Relaxed structures from a DFT study of Sn on Ga's site at the Ga core of the Lomer edge dislocation in GaP (F-43m)

They can include metastable forms and reference structures, such as a clean host or a free molecule. Learned potentials proposed many of the starting structures, and made any amorphous part.

The defect in the dipole's cell (Ga279P280Sn, charge -1), relaxed in r2SCAN:
560
Lattice="19.1433 -19.3605 -1.9294 19.1434 19.3605 1.9258 0 0 15.4207" pbc="T T T"
Ga 19.155 -17.299 -0.002
P 17.363 -15.853 -0.001
P 21.17 -15.917 -0.002
Ga 19.652 -11.761 0
Ga 23.48 -11.8 0.002
Ga 15.903 -11.666 -0.001
Ga 12.142 -11.505 -0.001
P 21.588 -10.379 0.001
P 25.473 -10.449 0.005
P 14.072 -10.256 -0.001
P 17.815 -10.33 -0.001
P 10.205 -10.249 -0.001
Ga 8.294 -6.405 -0.002
Ga 12.12 -6.409 -0.001
Ga 15.877 -6.307 -0.001
Ga 19.606 -6.223 -0.001
Ga 23.462 -6.206 -0.001
Ga 27.388 -6.141 -0.002
Ga 31.316 -6.143 -0.003
P 10.208 -5.153 -0.002
P 6.461 -5.011 -0.003
P 13.96 -5.022 -0.001
P 17.671 -4.847 0.001
P 21.481 -4.828 -0.001
P 25.368 -4.776 -0.002
P 33.336 -4.776 -0.004
P 29.353 -4.682 -0.003
Ga 8.998 -1.156 -0.012
Ga 11.43 -1.192 0.006
Ga 5.306 -0.784 0.002
Ga 15.169 -0.837 0.022
Ga 1.449 -0.712 0.001
Ga 18.983 -0.72 0
Ga 22.858 -0.671 -0.001
Ga 35.852 -0.668 -0.003
Ga 26.787 -0.583 -0.003
Ga 31.917 -0.581 -0.003
P 13.087 0.434 0.08
P 18.777 -18.645 1.926
Ga 21.388 -14.55 1.925
Ga 17.585 -14.497 1.926
P 23.398 -13.202 1.925
P 19.542 -13.128 1.926
P 15.832 -12.99 1.926
Ga 10.205 -8.959 1.927
Ga 14.066 -8.963 1.927
Ga 17.824 -8.992 1.927
Ga 21.602 -8.993 1.928
Ga 25.479 -9.025 1.93
P 8.272 -7.696 1.926
P 12.14 -7.698 1.927
P 15.946 -7.622 1.927
P 19.693 -7.589 1.928
P 23.532 -7.608 1.929
P 27.416 -7.579 1.925
Ga 10.203 -3.875 1.926
Ga 6.579 -3.699 1.923
Ga 13.845 -3.716 1.928
Ga 17.494 -3.5 1.937
Ga 21.305 -3.452 1.926
Ga 25.244 -3.374 1.926
Ga 33.463 -3.374 1.924
Ga 29.353 -3.243 1.926
P 8.456 -2.409 1.916
P 11.967 -2.432 1.933
P 15.53 -2.156 1.949
P 4.909 -2.124 1.928
P 19.304 -2.069 1.929
P 23.163 -2.035 1.927
P 35.544 -2.033 1.924
P 27.166 -1.928 1.926
P 31.539 -1.929 1.925
Ga 7.839 1.831 1.922
Ga 12.577 1.828 1.943
Ga 3.868 2.014 1.927
Ga 16.549 2.01 1.926
Ga 20.404 2.06 1.926
Ga 24.169 2.125 1.925
Ga 34.531 2.125 1.924
Ga 27.699 2.567 1.925
Ga 30.999 2.566 1.924
P 10.196 2.979 1.915
P 5.973 3.332 1.927
P 14.439 3.328 1.926
P 18.386 3.443 1.927
P 22.192 3.509 1.926
P 25.759 3.773 1.925
P 32.94 3.772 1.925
P 29.349 4.116 1.925
Ga 8.244 7.432 1.938
Ga 12.141 7.395 1.917
Ga 16.072 7.561 1.931
Ga 19.901 7.601 1.926
Ga 23.65 7.697 1.926
Ga 27.412 7.856 1.925
P 10.204 8.869 1.926
P 14.063 8.889 1.924
P 17.966 8.983 1.928
P 21.74 9.034 1.926
P 25.482 9.106 1.925
Ga 19.959 13.146 1.926
Ga 23.687 13.063 1.924
Ga 16.097 13.152 1.926
P 18.08 14.534 1.926
P 21.896 14.526 1.925
Ga 10.203 4.443 3.849
Ga 19.159 -17.298 3.853
P 17.366 -15.853 3.853
P 21.176 -15.917 3.852
Ga 19.657 -11.764 3.853
Ga 23.49 -11.807 3.852
Ga 15.905 -11.667 3.853
Ga 12.142 -11.506 3.854
P 25.489 -10.464 3.852
P 21.595 -10.385 3.852
P 14.073 -10.257 3.854
P 17.818 -10.333 3.853
P 10.205 -10.25 3.854
Ga 8.292 -6.407 3.854
Ga 12.117 -6.408 3.854
Ga 15.875 -6.308 3.855
Ga 19.606 -6.224 3.857
Ga 23.459 -6.202 3.853
Ga 27.389 -6.142 3.852
Ga 31.316 -6.143 3.852
P 10.204 -5.154 3.854
P 6.461 -5.01 3.851
P 13.957 -5.023 3.856
P 17.671 -4.85 3.861
P 21.477 -4.825 3.854
P 25.368 -4.776 3.854
P 33.336 -4.776 3.852
P 29.353 -4.684 3.852
Ga 8.995 -1.18 3.852
Ga 11.418 -1.185 3.856
Ga 5.315 -0.786 3.855
Ga 15.105 -0.793 3.857
Ga 1.457 -0.711 3.855
Ga 18.961 -0.714 3.853
Ga 22.848 -0.668 3.853
Ga 35.856 -0.667 3.852
Ga 26.784 -0.581 3.853
Ga 31.918 -0.58 3.853
P 7.417 0.518 3.854
P 12.998 0.511 3.864
P 3.509 0.669 3.856
P 16.906 0.666 3.855
P 20.782 0.715 3.854
P 24.658 0.799 3.853
P 34.043 0.798 3.852
P 28.231 1.291 3.853
P 30.468 1.29 3.852
Ga 6.143 4.715 3.854
Ga 14.268 4.715 3.854
Ga 18.168 4.811 3.854
Ga 21.97 4.865 3.853
Ga 25.658 5.094 3.853
Ga 33.039 5.092 3.852
Ga 29.349 5.361 3.852
P 8.242 5.966 3.852
P 12.166 5.958 3.852
P 16.156 6.158 3.854
P 20.013 6.235 3.853
P 23.722 6.373 3.853
P 27.418 6.573 3.852
P 31.28 6.573 3.852
Ga 10.208 10.315 3.853
Ga 14.07 10.322 3.853
Ga 17.957 10.371 3.855
Ga 21.735 10.374 3.853
Ga 25.49 10.4 3.852
P 16.02 11.745 3.853
P 23.612 11.746 3.852
P 12.143 11.78 3.854
P 19.866 11.777 3.854
Ga 18.259 15.91 3.854
Ga 22.084 15.883 3.854
P 20.261 17.297 3.854
P 18.777 -18.644 5.78
Ga 21.388 -14.55 5.78
Ga 17.584 -14.497 5.781
P 23.398 -13.202 5.779
P 19.542 -13.128 5.78
P 15.832 -12.99 5.781
Ga 10.204 -8.959 5.781
Ga 14.064 -8.964 5.781
Ga 17.824 -8.994 5.78
Ga 21.604 -8.996 5.778
Ga 25.48 -9.025 5.774
P 8.271 -7.697 5.782
P 12.138 -7.699 5.781
P 15.946 -7.624 5.781
P 19.696 -7.595 5.78
P 23.533 -7.609 5.777
P 27.417 -7.579 5.779
Ga 10.205 -3.874 5.782
Ga 6.576 -3.706 5.782
Ga 13.84 -3.713 5.782
Ga 17.478 -3.484 5.781
Ga 21.299 -3.449 5.781
Ga 25.241 -3.373 5.78
Ga 33.463 -3.373 5.779
Ga 29.352 -3.243 5.779
P 8.452 -2.418 5.781
P 11.965 -2.426 5.782
P 4.912 -2.123 5.782
P 15.505 -2.132 5.781
P 19.294 -2.064 5.781
P 23.157 -2.033 5.781
P 35.545 -2.032 5.779
P 27.164 -1.928 5.78
P 31.54 -1.928 5.78
Ga 7.85 1.833 5.782
Ga 12.558 1.834 5.782
Ga 3.876 2.016 5.782
Ga 16.537 2.016 5.781
Ga 20.398 2.063 5.781
Ga 24.166 2.126 5.78
Ga 34.533 2.125 5.779
Ga 27.699 2.567 5.781
Ga 30.999 2.566 5.779
P 10.203 2.98 5.782
P 5.982 3.332 5.782
P 14.43 3.329 5.781
P 18.38 3.443 5.781
P 22.189 3.509 5.78
P 25.758 3.773 5.78
P 32.94 3.772 5.779
P 29.349 4.116 5.78
Ga 8.265 7.407 5.782
Ga 12.145 7.406 5.782
Ga 16.068 7.553 5.782
Ga 19.9 7.601 5.781
Ga 23.649 7.696 5.78
Ga 27.411 7.855 5.78
P 10.206 8.869 5.782
P 14.066 8.892 5.782
P 17.962 8.979 5.781
P 21.739 9.034 5.78
P 25.481 9.106 5.78
Ga 19.96 13.146 5.781
Ga 23.687 13.062 5.779
Ga 16.096 13.151 5.782
P 18.079 14.534 5.781
P 21.896 14.526 5.781
Ga 19.155 -17.298 7.708
P 17.363 -15.853 7.708
P 21.17 -15.917 7.707
Ga 19.652 -11.762 7.707
Ga 23.48 -11.801 7.703
Ga 15.903 -11.666 7.708
Ga 12.142 -11.505 7.709
P 21.588 -10.381 7.706
P 25.474 -10.449 7.699
P 14.072 -10.256 7.708
P 17.815 -10.331 7.708
P 10.205 -10.249 7.709
Ga 8.292 -6.408 7.709
Ga 12.117 -6.409 7.709
Ga 15.875 -6.309 7.707
Ga 19.606 -6.226 7.704
Ga 23.462 -6.206 7.706
Ga 27.388 -6.141 7.707
Ga 31.315 -6.143 7.708
P 10.204 -5.154 7.709
P 6.46 -5.011 7.712
P 13.957 -5.023 7.707
P 17.671 -4.851 7.7
P 21.479 -4.828 7.706
P 25.367 -4.776 7.707
P 33.336 -4.776 7.707
P 29.352 -4.682 7.708
Ga 8.995 -1.18 7.711
Ga 11.418 -1.185 7.709
Ga 5.315 -0.786 7.71
Ga 15.105 -0.793 7.705
Ga 1.457 -0.711 7.71
Ga 18.961 -0.714 7.709
Ga 22.848 -0.668 7.708
Ga 35.856 -0.667 7.706
Ga 26.782 -0.582 7.707
Ga 31.919 -0.581 7.707
P 7.417 0.518 7.71
P 12.998 0.511 7.699
P 3.509 0.669 7.71
P 16.906 0.667 7.707
P 20.782 0.715 7.708
P 24.658 0.8 7.708
P 34.044 0.799 7.707
P 28.231 1.29 7.708
P 30.467 1.289 7.706
Ga 10.203 4.443 7.714
Ga 6.143 4.715 7.71
Ga 14.268 4.715 7.708
Ga 18.168 4.811 7.709
Ga 21.97 4.865 7.708
Ga 25.658 5.094 7.708
Ga 33.039 5.092 7.707
Ga 29.349 5.362 7.708
P 8.242 5.965 7.711
P 12.166 5.958 7.711
P 16.157 6.158 7.709
P 20.013 6.235 7.708
P 23.722 6.373 7.708
P 27.418 6.574 7.708
P 31.28 6.573 7.707
Ga 10.208 10.315 7.71
Ga 14.07 10.323 7.711
Ga 17.956 10.37 7.707
Ga 21.735 10.375 7.707
Ga 25.488 10.398 7.707
P 16.02 11.745 7.709
P 23.613 11.747 7.707
P 12.142 11.78 7.709
P 19.866 11.776 7.707
Ga 18.26 15.911 7.709
Ga 22.086 15.884 7.708
P 20.264 17.298 7.708
P 18.769 -18.646 9.635
Ga 17.578 -14.497 9.636
Ga 21.373 -14.549 9.634
P 23.377 -13.192 9.631
P 19.532 -13.125 9.635
P 15.827 -12.988 9.636
Ga 10.205 -8.959 9.637
Ga 14.066 -8.964 9.636
Ga 17.823 -8.992 9.636
Ga 21.601 -8.994 9.635
Ga 25.479 -9.027 9.633
P 8.272 -7.696 9.638
P 12.14 -7.698 9.636
P 15.946 -7.622 9.636
P 19.693 -7.59 9.634
P 23.532 -7.61 9.634
P 27.414 -7.579 9.634
Ga 10.203 -3.875 9.637
Ga 6.579 -3.699 9.64
Ga 13.846 -3.716 9.636
Ga 17.495 -3.5 9.625
Ga 21.306 -3.453 9.634
Ga 25.244 -3.374 9.635
Ga 33.463 -3.374 9.634
Ga 29.353 -3.243 9.636
P 8.456 -2.409 9.646
P 11.967 -2.433 9.631
P 15.53 -2.156 9.613
P 4.909 -2.124 9.637
P 19.305 -2.07 9.632
P 23.163 -2.035 9.634
P 35.544 -2.033 9.633
P 27.166 -1.929 9.635
P 31.539 -1.929 9.635
Ga 7.839 1.831 9.642
Ga 12.577 1.828 9.62
Ga 3.868 2.014 9.639
Ga 16.548 2.01 9.636
Ga 20.404 2.06 9.636
Ga 24.169 2.125 9.635
Ga 34.531 2.125 9.634
Ga 27.699 2.567 9.636
Ga 30.999 2.566 9.634
P 10.196 2.979 9.648
P 5.973 3.332 9.637
P 14.439 3.329 9.637
P 18.386 3.443 9.636
P 22.192 3.51 9.636
P 25.759 3.773 9.635
P 32.94 3.772 9.634
P 29.349 4.116 9.635
Ga 8.244 7.432 9.625
Ga 12.141 7.395 9.646
Ga 16.072 7.561 9.632
Ga 19.902 7.602 9.635
Ga 23.65 7.697 9.635
Ga 27.411 7.856 9.635
P 10.204 8.868 9.638
P 14.063 8.888 9.639
P 17.966 8.983 9.633
P 21.74 9.034 9.635
P 25.482 9.106 9.635
Ga 19.959 13.145 9.636
Ga 23.686 13.062 9.637
Ga 16.097 13.152 9.636
P 18.08 14.534 9.636
P 21.895 14.525 9.635
Ga 15.169 -0.837 11.541
P 13.087 0.434 11.483
P 8.195 6.002 11.547
Ga 19.133 -17.299 11.563
P 17.347 -15.852 11.563
P 21.129 -15.911 11.563
Ga 19.652 -11.762 11.564
Ga 23.48 -11.803 11.563
Ga 15.903 -11.666 11.564
Ga 12.142 -11.505 11.564
P 25.476 -10.455 11.563
P 21.588 -10.38 11.563
P 14.072 -10.256 11.564
P 17.815 -10.33 11.564
P 10.205 -10.249 11.565
Ga 8.294 -6.405 11.566
Ga 12.12 -6.409 11.564
Ga 15.877 -6.307 11.564
Ga 19.605 -6.223 11.563
Ga 23.462 -6.206 11.562
Ga 27.388 -6.142 11.562
Ga 31.316 -6.144 11.562
P 10.208 -5.153 11.565
P 6.461 -5.011 11.566
P 13.96 -5.022 11.564
P 17.671 -4.847 11.561
P 21.48 -4.828 11.562
P 25.368 -4.776 11.563
P 33.336 -4.776 11.562
P 29.353 -4.685 11.562
Ga 8.998 -1.156 11.574
Ga 11.429 -1.192 11.558
Ga 5.306 -0.784 11.562
Ga 1.45 -0.712 11.564
Ga 18.983 -0.721 11.561
Ga 22.858 -0.671 11.562
Ga 35.852 -0.668 11.561
Ga 26.788 -0.582 11.562
Ga 31.917 -0.581 11.562
P 7.392 0.522 11.572
P 3.494 0.666 11.565
P 16.94 0.654 11.556
P 20.8 0.711 11.562
P 24.667 0.797 11.562
P 34.039 0.797 11.561
P 28.232 1.291 11.563
P 30.469 1.291 11.562
Ga 10.113 4.482 11.551
Ga 6.111 4.722 11.56
Ga 14.287 4.725 11.555
Ga 18.177 4.81 11.563
Ga 21.975 4.865 11.563
Ga 25.66 5.094 11.563
Ga 33.036 5.093 11.562
Ga 29.348 5.362 11.562
P 12.15 5.938 11.576
P 16.168 6.169 11.558
P 20.018 6.237 11.562
P 23.725 6.374 11.563
P 27.418 6.575 11.563
P 31.278 6.574 11.562
Ga 10.205 10.316 11.564
Ga 14.071 10.323 11.565
Ga 17.956 10.369 11.563
Ga 21.734 10.373 11.563
Ga 25.489 10.399 11.564
P 16.02 11.746 11.564
P 23.612 11.745 11.564
P 12.142 11.779 11.564
P 19.865 11.776 11.564
Ga 18.259 15.911 11.563
Ga 22.084 15.883 11.562
P 20.261 17.297 11.562
P 18.769 -18.646 13.492
Ga 17.577 -14.497 13.491
Ga 21.373 -14.549 13.492
P 23.377 -13.191 13.495
P 19.532 -13.125 13.493
P 15.828 -12.988 13.492
Ga 10.206 -8.959 13.492
Ga 14.066 -8.963 13.492
Ga 17.824 -8.992 13.492
Ga 21.601 -8.993 13.492
Ga 25.48 -9.027 13.492
P 8.272 -7.697 13.492
P 12.14 -7.698 13.492
P 15.947 -7.622 13.492
P 19.693 -7.59 13.491
P 23.533 -7.609 13.491
P 27.415 -7.578 13.491
Ga 10.212 -3.871 13.492
Ga 6.579 -3.698 13.492
Ga 13.847 -3.714 13.492
Ga 17.492 -3.495 13.491
Ga 21.308 -3.453 13.491
Ga 25.244 -3.374 13.491
Ga 33.463 -3.374 13.489
Ga 29.353 -3.243 13.489
P 8.46 -2.413 13.492
P 11.974 -2.423 13.492
P 4.91 -2.122 13.492
P 15.527 -2.149 13.492
P 19.307 -2.07 13.491
P 23.165 -2.035 13.491
P 35.543 -2.033 13.489
P 27.167 -1.929 13.49
P 31.539 -1.929 13.49
Ga 7.706 1.885 13.492
Sn 12.523 1.895 13.492
Ga 3.813 2.02 13.493
Ga 16.631 1.995 13.491
Ga 20.436 2.058 13.491
Ga 24.183 2.123 13.491
Ga 34.521 2.124 13.49
Ga 27.704 2.567 13.491
Ga 30.998 2.566 13.49
P 9.853 3.104 13.492
P 5.865 3.355 13.493
P 14.621 3.377 13.491
P 18.438 3.446 13.492
P 22.215 3.511 13.491
P 25.766 3.775 13.491
P 32.935 3.773 13.49
P 29.351 4.118 13.49
Ga 8.249 7.424 13.492
Ga 12.14 7.4 13.492
Ga 16.068 7.557 13.492
Ga 19.9 7.601 13.491
Ga 23.65 7.697 13.491
Ga 27.411 7.856 13.491
P 10.202 8.87 13.492
P 14.063 8.89 13.492
P 17.963 8.98 13.492
P 21.739 9.033 13.491
P 25.481 9.106 13.491
Ga 19.959 13.146 13.491
Ga 23.687 13.062 13.491
Ga 16.097 13.152 13.492
P 18.08 14.534 13.491
P 21.896 14.526 13.491
P 7.392 0.522 15.413
P 3.494 0.666 15.421
P 16.94 0.655 15.426
P 20.8 0.711 15.421
P 24.667 0.798 15.42
P 34.04 0.797 15.418
P 28.232 1.29 15.419
P 30.469 1.29 15.417
Ga 10.113 4.482 15.433
Ga 6.11 4.722 15.425
Ga 14.287 4.725 15.428
Ga 18.177 4.809 15.42
Ga 21.975 4.864 15.418
Ga 25.66 5.094 15.419
Ga 33.036 5.093 15.418
Ga 29.349 5.362 15.418
P 12.15 5.938 15.408
P 8.195 6.002 15.437
P 16.168 6.169 15.426
P 20.018 6.236 15.42
P 23.725 6.374 15.419
P 27.419 6.574 15.419
P 31.278 6.574 15.418
Ga 10.205 10.316 15.42
Ga 14.071 10.323 15.419
Ga 17.956 10.37 15.419
Ga 21.734 10.373 15.419
Ga 25.489 10.399 15.418
P 16.02 11.746 15.419
P 23.612 11.745 15.418
P 12.141 11.78 15.42
P 19.865 11.776 15.419
Ga 18.259 15.911 15.419
Ga 22.085 15.885 15.419
P 20.261 17.298 15.419
